Relaxed structures from a DFT study of a Si dangling bond (backed by two C and one N) near the interface of nitrided SiO2 on 4H-SiC(11-20)

They can include metastable forms and reference structures, such as a clean host or a free molecule. Learned potentials proposed many of the starting structures, and made any amorphous part.

A reaction's end (C68H5N12O60Si107, charge +1), relaxed in r2SCAN:
252
Lattice="10.6618 0 0 0 10.0772 0 0.2082 1.0451 27.3764" pbc="T T T"
Si 2.632 0.174 0.595
C 2.722 2.134 0.559
Si 0.947 2.885 0.632
Si 8.014 0.404 0.723
Si 9.949 5.39 0.677
Si 6.195 7.82 0.707
C 6.301 9.693 0.7
Si 6.266 2.858 0.778
Si 4.585 5.29 0.772
Si 0.931 7.846 0.77
N 7.851 2.155 0.909
N 0.874 4.647 0.852
N 6.21 4.61 0.896
N 4.621 7.042 0.906
N 10.006 7.14 0.899
N 1.002 9.609 0.852
C 0.04 2.132 2.133
C 8.932 4.672 2.123
C 3.616 9.664 2.128
Si 0.072 0.244 2.168
Si 5.373 0.268 2.195
C 5.346 2.151 2.244
Si 3.581 2.749 2.197
Si 8.91 2.782 2.172
C 3.58 4.646 2.217
Si 1.817 5.278 2.199
Si 7.162 5.289 2.193
C 1.871 7.158 2.221
C 7.201 7.176 2.152
Si 3.642 7.758 2.204
Si 8.976 7.804 2.177
C 8.96 9.705 2.157
Si 2.717 0.224 3.706
Si 8.067 0.253 3.73
C 2.692 2.123 3.727
Si 0.917 2.757 3.719
C 0.932 4.649 3.748
Si 9.819 5.288 3.721
C 9.828 7.189 3.75
Si 6.295 7.804 3.728
C 0.936 9.692 3.741
C 6.284 9.696 3.728
C 8.062 2.156 3.751
Si 6.27 2.772 3.758
C 6.282 4.666 3.758
Si 4.492 5.279 3.756
C 4.514 7.18 3.766
Si 0.954 7.799 3.751
Si 0.058 0.245 5.279
Si 5.392 0.244 5.267
C 0.049 2.138 5.28
C 5.38 2.139 5.29
Si 3.599 2.756 5.269
Si 8.937 2.767 5.285
C 3.602 4.646 5.29
C 8.937 4.656 5.274
Si 1.825 5.278 5.279
Si 7.162 5.289 5.284
C 1.839 7.176 5.289
C 7.173 7.183 5.276
Si 3.617 7.802 5.285
Si 8.947 7.805 5.28
C 3.612 9.691 5.266
C 8.943 9.694 5.279
C 2.716 2.138 6.823
C 8.048 2.142 6.832
Si 0.94 2.762 6.814
Si 6.269 2.767 6.819
C 0.94 4.65 6.825
C 6.273 4.655 6.827
Si 4.495 5.282 6.818
Si 9.829 5.286 6.81
C 4.502 7.178 6.829
C 9.834 7.179 6.822
Si 0.948 7.802 6.816
Si 6.278 7.805 6.807
C 0.946 9.691 6.83
C 6.276 9.693 6.814
Si 2.721 10.322 6.809
Si 8.053 10.325 6.813
C 7.17 7.18 8.348
Si 8.945 7.802 8.348
Si 5.387 10.325 8.343
C 5.381 2.142 8.359
C 10.714 2.137 8.369
Si 3.605 2.765 8.357
Si 8.937 2.764 8.363
C 3.606 4.653 8.362
C 8.938 4.652 8.359
Si 1.83 5.283 8.351
Si 7.163 5.287 8.352
C 1.838 7.178 8.356
Si 3.614 7.804 8.358
C 3.608 9.694 8.361
C 8.943 9.691 8.361
Si 10.719 10.321 8.365
C 2.715 2.14 9.918
C 8.046 2.139 9.916
Si 0.938 2.76 9.899
Si 6.269 2.769 9.885
C 0.938 4.647 9.899
C 6.274 4.657 9.898
Si 4.501 5.288 9.887
Si 9.823 5.28 9.89
C 4.51 7.184 9.903
C 9.839 7.175 9.889
Si 0.955 7.799 9.883
Si 6.286 7.805 9.877
C 0.947 9.69 9.927
C 6.278 9.693 9.881
Si 2.725 10.321 9.903
Si 8.054 10.321 9.892
C 5.393 2.152 11.429
Si 3.607 2.774 11.444
C 8.924 4.644 11.446
C 3.622 4.663 11.432
Si 1.841 5.282 11.412
Si 7.149 5.291 11.43
C 1.851 7.183 11.414
C 7.177 7.187 11.416
Si 3.634 7.805 11.441
Si 8.962 7.799 11.416
C 8.94 9.694 11.444
Si 5.401 10.326 11.408
C 10.699 2.127 11.467
Si 8.918 2.757 11.455
C 3.611 9.703 11.458
Si 10.715 10.303 11.468
Si 0.943 2.773 12.945
Si 9.839 5.289 12.949
C 2.677 2.151 13.041
Si 6.248 2.776 12.984
C 0.936 4.644 12.972
C 6.267 4.664 13.017
Si 4.483 5.298 12.989
C 4.552 7.178 13.011
C 9.886 7.172 12.957
Si 0.997 7.78 12.967
Si 6.315 7.802 12.968
C 6.292 9.698 12.953
Si 2.716 10.339 13.005
Si 8.065 10.29 13.002
C 8.04 2.121 13.054
C 0.951 9.679 13.081
N 2.011 7.113 14.246
N 5.229 2.149 14.27
N 3.495 4.635 14.308
N 7.315 7.143 14.278
N 10.618 2.046 14.431
Si 1.891 5.382 14.412
Si 8.927 7.8 14.434
N 9.006 9.571 14.351
Si 5.353 10.457 14.379
Si 3.652 2.888 14.473
C 8.989 4.683 14.547
Si 7.222 5.391 14.469
Si 3.596 7.824 14.48
C 3.652 9.693 14.486
Si 8.908 2.812 14.551
Si 10.602 10.219 14.571
H 0.459 2.336 15.281
H 3.148 10.043 15.397
O 6.365 10.115 15.578
O 0.908 5.125 15.714
O 9.651 7.115 15.746
H 8.413 2.282 15.837
O 6.463 4.922 15.814
Si 9.975 5.506 15.928
O 4.193 7.313 15.896
O 3.088 2.538 15.981
O 0.465 9.9 16.086
O 4.15 4.672 17.112
Si 5.732 5.042 17.238
Si 6.401 10.01 17.165
Si 3.323 3.32 17.417
O 9.533 5.043 17.407
Si 4.635 7.592 17.427
O 5.135 9.117 17.608
O 7.781 9.329 17.586
Si 0.542 9.973 17.742
O 6.418 1.412 17.76
O 5.834 6.559 17.767
O 0.4 1.465 18.073
O 1.891 3.585 18.085
O 6.395 3.988 18.254
O 1.966 9.451 18.283
O 3.405 7.331 18.438
O 4.213 2.48 18.483
O 10.08 9.154 18.573
Si 5.821 2.549 18.716
Si 0.937 2.662 19.019
Si 9.859 5.017 18.999
Si 8.52 9.277 19.02
O 0.423 6.035 19.311
Si 2.751 8.497 19.349
O 10.302 3.524 19.436
O 7.883 8.014 19.791
O 8.6 5.486 19.905
O 8.258 10.588 19.939
O 3.969 9.274 20.061
O 6.285 2.307 20.223
O 1.796 2.132 20.268
O 1.779 7.899 20.493
Si 0.653 6.777 20.743
Si 8.421 6.858 20.777
Si 7.2 1.196 20.973
O 9.893 7.397 21.223
Si 4.564 9.761 21.482
O 6.149 10.13 21.463
Si 2.345 1.816 21.748
O 3.742 1.027 21.808
O 1.031 5.697 21.89
O 7.453 6.623 22.034
O 8.052 1.96 22.116
O 1.176 0.951 22.468
O 4.295 8.578 22.546
O 2.644 3.152 22.616
O 9.682 4.107 22.634
O 7.001 4.214 22.935
Si 8.325 3.274 23.038
Si 0.179 5.144 23.162
Si 6.833 5.789 23.298
O 5.298 6.299 23.56
Si 4.938 7.875 23.85
O 10.176 6.358 23.966
O 6.393 8.526 24.055
Si 1.022 10.831 24.069
Si 2.318 3.382 24.188
O 1.207 4.536 24.238
O 10.134 10.713 24.434
O 1.912 9.577 24.522
O 8.588 2.785 24.566
O 7.689 5.977 24.669
O 1.651 2.049 24.812
O 8.887 8.256 25.042
O 7.56 10.522 25.013
O 3.604 3.74 25.081
Si 9.097 6.656 25.112
O 4.011 8.217 25.145
Si 8.896 1.33 25.192
Si 7.432 8.932 25.195
Si 2.851 9.168 25.772
Si 4.044 3.994 26.612
O 9.538 6.123 26.576
O 6.909 8.398 26.622
O 3.392 10.49 26.614
O 9.171 1.318 26.779
O 5.596 3.476 26.828
H 0.408 3.617 26.778
O 4.111 5.622 26.84
O 1.887 8.367 26.798
H 5.97 11.085 27.185

A reaction's end (C68H5N12O60Si107, charge +1), relaxed in r2SCAN:
252
Lattice="10.6618 0 0 0 10.0772 0 0.2082 1.0451 27.3764" pbc="T T T"
Si 2.634 0.174 0.595
C 2.724 2.134 0.559
Si 0.949 2.885 0.631
Si 8.015 0.403 0.724
Si 9.951 5.39 0.676
Si 6.196 7.82 0.707
C 6.302 9.693 0.7
Si 6.268 2.857 0.777
Si 4.587 5.29 0.772
Si 0.933 7.846 0.769
N 7.853 2.154 0.908
N 0.876 4.647 0.852
N 6.212 4.61 0.896
N 4.623 7.042 0.906
N 10.008 7.14 0.899
N 1.004 9.609 0.851
C 0.042 2.132 2.132
C 8.934 4.672 2.122
C 3.618 9.664 2.128
Si 0.074 0.244 2.167
Si 5.375 0.268 2.196
C 5.348 2.151 2.244
Si 3.583 2.749 2.197
Si 8.912 2.782 2.171
C 3.582 4.646 2.217
Si 1.819 5.278 2.198
Si 7.164 5.289 2.193
C 1.873 7.158 2.221
C 7.203 7.176 2.152
Si 3.644 7.758 2.204
Si 8.978 7.804 2.177
C 8.961 9.705 2.158
Si 2.719 0.223 3.706
Si 8.069 0.253 3.73
C 2.694 2.123 3.726
Si 0.919 2.757 3.717
C 0.934 4.649 3.748
Si 9.821 5.288 3.72
C 9.829 7.189 3.75
Si 6.297 7.803 3.728
C 0.938 9.691 3.741
C 6.286 9.696 3.729
C 8.064 2.155 3.751
Si 6.271 2.772 3.758
C 6.284 4.665 3.758
Si 4.494 5.279 3.756
C 4.516 7.18 3.766
Si 0.956 7.799 3.751
Si 0.06 0.245 5.278
Si 5.394 0.244 5.268
C 0.051 2.138 5.277
C 5.382 2.139 5.29
Si 3.6 2.756 5.269
Si 8.94 2.767 5.284
C 3.604 4.646 5.29
C 8.939 4.656 5.274
Si 1.827 5.278 5.279
Si 7.164 5.288 5.284
C 1.841 7.176 5.289
C 7.174 7.183 5.277
Si 3.619 7.802 5.286
Si 8.948 7.805 5.281
C 3.614 9.691 5.266
C 8.945 9.694 5.279
C 2.717 2.138 6.822
C 8.048 2.142 6.831
Si 0.942 2.762 6.811
Si 6.271 2.767 6.818
C 0.942 4.65 6.825
C 6.274 4.655 6.828
Si 4.496 5.282 6.819
Si 9.831 5.286 6.81
C 4.503 7.178 6.83
C 9.836 7.179 6.824
Si 0.95 7.802 6.817
Si 6.279 7.804 6.808
C 0.948 9.691 6.829
C 6.277 9.693 6.815
Si 2.723 10.322 6.81
Si 8.055 10.324 6.813
C 7.171 7.18 8.35
Si 5.388 10.325 8.345
C 5.382 2.142 8.358
C 10.715 2.138 8.362
Si 3.606 2.765 8.358
Si 8.94 2.764 8.358
C 3.608 4.653 8.363
C 8.939 4.652 8.359
Si 1.832 5.284 8.352
Si 7.164 5.288 8.354
C 1.839 7.178 8.357
Si 3.615 7.804 8.359
Si 8.947 7.802 8.35
C 3.611 9.694 8.362
C 8.946 9.692 8.362
Si 10.722 10.321 8.366
C 2.715 2.14 9.916
C 8.042 2.137 9.913
Si 0.939 2.76 9.894
Si 6.264 2.77 9.885
C 0.94 4.648 9.898
C 6.275 4.657 9.9
Si 4.499 5.287 9.89
Si 9.828 5.283 9.887
C 4.511 7.184 9.905
C 9.84 7.176 9.893
Si 0.958 7.8 9.887
Si 6.287 7.805 9.88
C 0.95 9.69 9.926
C 6.28 9.694 9.885
Si 2.727 10.32 9.905
Si 8.057 10.318 9.893
C 10.71 2.133 11.449
C 5.386 2.152 11.426
Si 3.596 2.771 11.45
Si 8.935 2.758 11.427
C 8.926 4.646 11.448
C 3.621 4.662 11.436
Si 1.839 5.277 11.419
Si 7.148 5.294 11.432
C 1.849 7.182 11.419
C 7.179 7.188 11.419
Si 3.633 7.805 11.444
Si 8.965 7.802 11.42
C 8.945 9.696 11.446
Si 5.4 10.326 11.412
C 3.613 9.702 11.461
Si 10.725 10.309 11.471
Si 9.858 5.302 12.937
C 2.678 2.147 13.047
Si 0.925 2.737 12.991
Si 6.226 2.785 12.978
C 0.936 4.634 12.98
C 6.265 4.667 13.019
Si 4.476 5.297 12.993
C 4.553 7.178 13.014
C 9.887 7.178 12.968
Si 1.002 7.792 12.975
Si 6.317 7.8 12.973
C 6.296 9.698 12.961
Si 2.717 10.337 13.011
Si 8.073 10.277 13.007
C 8.002 2.118 13.055
C 0.954 9.684 13.085
N 2.015 7.113 14.245
N 10.567 2.015 14.344
N 5.228 2.153 14.267
Si 9.083 2.857 14.312
N 3.494 4.632 14.315
N 7.32 7.138 14.283
Si 1.891 5.38 14.416
Si 8.932 7.812 14.449
N 9.008 9.581 14.361
Si 5.354 10.463 14.384
Si 3.644 2.882 14.483
Si 7.214 5.387 14.471
Si 3.596 7.822 14.482
C 3.659 9.69 14.495
C 8.992 4.669 14.561
Si 10.604 10.307 14.569
H 3.147 10.043 15.4
O 6.378 10.168 15.594
O 0.922 5.151 15.731
O 6.477 4.912 15.826
O 9.636 7.099 15.758
H 8.121 1.944 15.889
Si 9.995 5.501 15.942
O 4.193 7.296 15.895
O 3.137 2.522 16.003
O 0.443 9.906 16.084
H 8.502 2.507 16.245
O 4.151 4.672 17.129
Si 5.732 5.039 17.246
Si 6.382 10.009 17.18
Si 3.324 3.316 17.429
O 9.53 5.014 17.408
Si 4.623 7.581 17.426
O 5.116 9.111 17.593
O 7.768 9.336 17.593
Si 0.531 9.975 17.73
O 6.4 1.408 17.791
O 5.831 6.558 17.771
O 0.366 1.453 18.111
O 1.885 3.573 18.085
O 6.404 3.981 18.256
O 1.958 9.451 18.275
O 3.398 7.33 18.44
O 4.207 2.498 18.522
O 10.073 9.141 18.564
Si 5.813 2.556 18.744
Si 0.932 2.655 19.025
Si 9.86 5.013 19.003
Si 8.521 9.275 19.023
O 0.417 6.042 19.303
Si 2.742 8.503 19.343
O 10.305 3.527 19.452
O 7.875 8.014 19.792
O 8.596 5.487 19.9
O 8.26 10.588 19.942
O 3.962 9.279 20.055
O 6.297 2.319 20.244
O 1.802 2.133 20.271
O 1.773 7.905 20.491
Si 0.649 6.781 20.738
Si 8.417 6.857 20.776
Si 7.205 1.192 20.982
O 9.888 7.398 21.221
Si 4.562 9.757 21.478
O 6.148 10.127 21.457
Si 2.348 1.816 21.75
O 3.743 1.022 21.815
O 1.026 5.698 21.882
O 7.451 6.618 22.034
O 8.058 1.95 22.129
O 1.176 0.954 22.47
O 4.298 8.569 22.538
O 2.651 3.151 22.617
O 9.684 4.104 22.636
O 7.004 4.209 22.938
Si 8.329 3.271 23.044
Si 0.18 5.145 23.158
Si 6.834 5.784 23.3
O 5.3 6.295 23.563
Si 4.94 7.873 23.848
O 10.176 6.358 23.963
O 6.393 8.526 24.052
Si 1.024 10.833 24.07
Si 2.321 3.384 24.187
O 1.212 4.541 24.233
O 10.136 10.712 24.437
O 1.915 9.58 24.522
O 8.592 2.786 24.573
O 7.691 5.975 24.669
O 1.649 2.054 24.813
O 8.887 8.255 25.04
O 7.561 10.522 25.012
O 3.607 3.74 25.082
Si 9.099 6.656 25.11
O 4.012 8.217 25.141
Si 8.898 1.328 25.194
Si 7.433 8.932 25.193
Si 2.854 9.169 25.771
Si 4.046 3.994 26.612
O 9.541 6.124 26.575
O 6.909 8.398 26.621
O 3.395 10.491 26.614
O 9.173 1.313 26.781
O 5.598 3.476 26.827
H 0.41 3.618 26.776
O 4.113 5.623 26.84
O 1.889 8.367 26.797
H 5.972 11.085 27.185

A reaction's end (C68H5N12O60Si107, charge +1), relaxed in HSE06:
252
Lattice="10.6618 0 0 0 10.0772 0 0.2082 1.0451 27.3764" pbc="T T T"
Si 2.631 0.169 0.614
C 2.722 2.13 0.581
Si 8.012 0.404 0.739
Si 0.949 2.882 0.653
Si 9.951 5.387 0.69
Si 6.197 7.816 0.726
C 6.301 9.689 0.718
Si 6.262 2.852 0.8
Si 4.59 5.283 0.796
Si 0.937 7.843 0.786
N 7.846 2.15 0.931
N 0.872 4.642 0.87
N 6.209 4.602 0.918
N 4.629 7.033 0.928
N 10.014 7.134 0.919
N 1.005 9.604 0.872
C 0.038 2.127 2.146
C 8.933 4.667 2.134
C 3.618 9.657 2.141
Si 0.074 0.238 2.183
Si 5.374 0.262 2.212
Si 3.58 2.742 2.212
Si 8.909 2.776 2.187
C 3.58 4.639 2.235
Si 1.817 5.272 2.213
Si 7.164 5.283 2.209
C 1.877 7.152 2.233
C 7.207 7.17 2.165
Si 3.648 7.75 2.219
Si 8.982 7.797 2.191
C 8.962 9.699 2.168
C 5.343 2.144 2.261
Si 2.718 0.216 3.716
Si 8.068 0.247 3.738
C 2.69 2.115 3.737
Si 0.916 2.75 3.727
Si 9.821 5.282 3.728
Si 6.299 7.796 3.737
C 6.287 9.689 3.739
C 8.061 2.149 3.761
Si 6.27 2.765 3.769
C 0.933 4.643 3.758
C 6.284 4.659 3.77
Si 4.494 5.273 3.767
C 4.519 7.173 3.777
C 9.832 7.182 3.76
Si 0.958 7.792 3.759
C 0.938 9.685 3.752
Si 0.059 0.239 5.285
Si 5.393 0.238 5.273
C 0.048 2.131 5.282
C 5.379 2.132 5.296
Si 3.598 2.749 5.275
Si 8.938 2.76 5.29
C 3.603 4.639 5.296
C 8.938 4.65 5.278
Si 1.827 5.272 5.285
Si 7.165 5.282 5.291
C 1.843 7.169 5.294
C 7.177 7.176 5.282
Si 3.62 7.795 5.292
Si 8.95 7.799 5.286
C 3.614 9.684 5.272
C 8.945 9.687 5.285
C 2.715 2.131 6.824
C 8.046 2.135 6.832
Si 0.94 2.756 6.812
Si 6.269 2.76 6.82
C 0.941 4.644 6.826
C 6.274 4.648 6.83
Si 4.497 5.275 6.821
Si 9.831 5.279 6.811
C 4.506 7.171 6.832
C 9.838 7.173 6.824
Si 0.952 7.795 6.818
Si 6.28 7.797 6.809
C 0.947 9.684 6.832
C 6.278 9.685 6.817
Si 2.722 10.316 6.811
Si 8.053 10.319 6.815
Si 1.832 5.277 8.35
C 7.173 7.173 8.346
Si 8.948 7.794 8.346
Si 5.386 10.319 8.341
C 5.379 2.135 8.355
C 10.713 2.131 8.358
Si 3.604 2.758 8.357
Si 8.938 2.757 8.357
C 3.607 4.646 8.361
C 8.939 4.645 8.356
Si 7.165 5.28 8.352
C 1.842 7.171 8.353
Si 3.616 7.797 8.357
C 3.61 9.687 8.36
C 8.946 9.684 8.363
Si 10.721 10.317 8.364
C 2.712 2.133 9.909
C 8.043 2.133 9.906
Si 0.936 2.754 9.887
Si 6.265 2.762 9.878
C 0.94 4.642 9.891
C 6.274 4.649 9.893
Si 4.5 5.279 9.884
Si 9.828 5.273 9.883
C 4.513 7.176 9.9
C 9.844 7.168 9.882
Si 0.96 7.793 9.878
Si 6.287 7.797 9.87
C 0.948 9.683 9.923
C 6.279 9.686 9.88
Si 2.723 10.316 9.897
Si 8.053 10.319 9.884
C 5.381 2.144 11.414
C 10.706 2.13 11.432
Si 3.593 2.764 11.443
Si 8.925 2.751 11.438
C 8.926 4.641 11.436
C 3.62 4.656 11.425
Si 1.837 5.267 11.411
Si 7.151 5.281 11.422
C 1.854 7.175 11.405
C 7.182 7.178 11.405
Si 3.635 7.795 11.435
Si 8.964 7.788 11.4
C 8.953 9.682 11.446
Si 5.388 10.323 11.395
C 3.607 9.692 11.451
Si 10.727 10.315 11.462
Si 9.848 5.27 12.939
C 9.9 7.172 12.934
C 6.291 9.687 12.943
Si 8.031 10.326 12.921
C 2.67 2.143 13.031
C 8.019 2.128 13.023
Si 0.903 2.73 12.981
Si 6.24 2.771 12.961
C 0.935 4.628 12.96
C 6.265 4.656 13.003
Si 4.478 5.285 12.979
C 4.558 7.169 13.004
Si 1.014 7.779 12.957
Si 6.319 7.785 12.951
Si 2.719 10.339 12.995
C 0.946 9.672 13.08
N 5.225 2.138 14.244
N 2.019 7.103 14.224
N 10.586 2.01 14.304
N 3.493 4.624 14.293
N 7.325 7.119 14.256
Si 1.888 5.368 14.393
Si 8.945 7.706 14.4
N 8.98 9.577 14.401
Si 5.353 10.461 14.364
Si 9 2.767 14.509
Si 3.644 2.876 14.464
C 9 4.661 14.533
Si 7.231 5.355 14.455
Si 3.595 7.816 14.466
C 3.66 9.686 14.475
Si 10.69 10.368 14.569
H 8.424 9.847 15.223
H 3.157 10.04 15.384
O 6.389 10.126 15.569
O 0.924 5.145 15.706
O 9.651 7.086 15.73
H 8.435 2.236 15.772
O 6.463 4.925 15.802
Si 9.992 5.471 15.916
O 4.173 7.316 15.893
O 3.149 2.53 15.99
O 0.423 9.924 16.092
O 4.151 4.686 17.108
Si 5.73 5.051 17.222
Si 6.366 10.03 17.169
Si 3.328 3.332 17.411
O 9.547 5.048 17.401
Si 4.621 7.589 17.418
O 5.113 9.121 17.583
O 7.763 9.37 17.577
O 5.832 6.571 17.743
Si 0.538 9.987 17.744
O 6.37 1.429 17.753
O 0.413 1.455 18.134
O 1.894 3.585 18.073
O 6.397 4.005 18.241
O 1.95 9.421 18.27
O 4.208 2.522 18.507
O 3.414 7.332 18.45
O 10.058 9.167 18.549
Si 5.812 2.579 18.718
Si 0.948 2.68 19.029
Si 9.867 5.027 18.991
Si 8.512 9.297 19.014
O 0.426 6.044 19.315
Si 2.744 8.495 19.35
O 10.31 3.541 19.433
O 7.881 8.027 19.773
O 8.604 5.504 19.885
O 8.246 10.6 19.936
O 3.951 9.287 20.06
O 6.299 2.334 20.213
O 1.806 2.187 20.293
O 1.777 7.899 20.497
Si 0.646 6.784 20.745
Si 8.418 6.87 20.759
Si 7.196 1.217 20.969
O 9.886 7.409 21.213
O 6.137 10.157 21.447
Si 4.557 9.776 21.475
O 3.735 1.036 21.81
Si 2.35 1.843 21.763
O 1.015 5.711 21.898
O 7.451 6.631 22.016
O 8.045 1.98 22.113
O 1.179 0.981 22.482
O 4.306 8.594 22.541
O 2.672 3.163 22.64
O 9.677 4.12 22.662
O 7 4.233 22.937
Si 8.316 3.287 23.046
Si 0.177 5.157 23.175
Si 6.837 5.809 23.289
O 5.303 6.32 23.553
Si 4.935 7.893 23.85
O 10.185 6.37 23.987
O 6.387 8.538 24.072
Si 1.017 10.855 24.079
Si 2.325 3.397 24.203
O 1.214 4.548 24.238
O 10.129 10.74 24.443
O 1.896 9.598 24.54
O 8.562 2.786 24.569
O 7.696 5.997 24.657
O 1.648 2.069 24.822
O 7.557 10.523 25.029
O 3.601 3.749 25.109
Si 9.099 6.667 25.123
O 3.995 8.235 25.133
O 8.882 8.264 25.06
Si 8.884 1.339 25.201
Si 7.428 8.936 25.212
Si 2.841 9.18 25.779
Si 4.044 3.994 26.638
O 9.536 6.133 26.588
O 6.905 8.405 26.637
O 3.384 10.492 26.629
O 9.158 1.332 26.788
H 0.416 3.617 26.795
O 1.886 8.375 26.808
O 5.593 3.473 26.852
O 4.114 5.619 26.867
H 5.97 11.08 27.204
